Relaxed surfaces of Be3P2O8 (C2/c)

Miller indices refer to the conventional cell with roughly a = 7.6 Å, b = 5.0 Å, c = 13.5 Å, beta = 104.6°. A slab's termination, or an adsorbate's site, needn't be the most stable one. Unless it was free, the lattice is the bulk crystal's, which may come from another functional.

A (001) slab (6 Be, 16 O and 4 P atoms), relaxed in r2SCAN:
26
Lattice="4.5553 0 0 -1.7491 4.2061 0 0 0 25.2335" pbc="T T F"
O 0.911 0.013 6.906
O 1.905 2.49 6.911
Be 0.814 1.504 7.257
P 3.016 3.138 7.717
O -0.5 1.98 8.058
O 2.522 3.705 9.041
Be 3.692 0.93 9.347
O 2.122 0.886 9.615
O -0.039 1.616 10.692
P 1.45 1.188 10.937
O 2.168 2.264 11.711
Be -0.861 2.561 11.806
O -0.367 4.129 11.848
O -0.29 2.388 13.385
Be 0.204 3.955 13.428
O 3.479 0.047 13.522
P -0.358 1.122 14.297
O 1.131 0.694 14.541
O 3.526 1.425 15.618
Be 1.956 1.38 15.886
O 1.377 2.811 16.193
O 1.592 0.331 17.176
P 0.883 3.379 17.516
Be 0.278 0.806 17.976
O 0.181 2.298 18.327
O 1.993 4.026 18.323
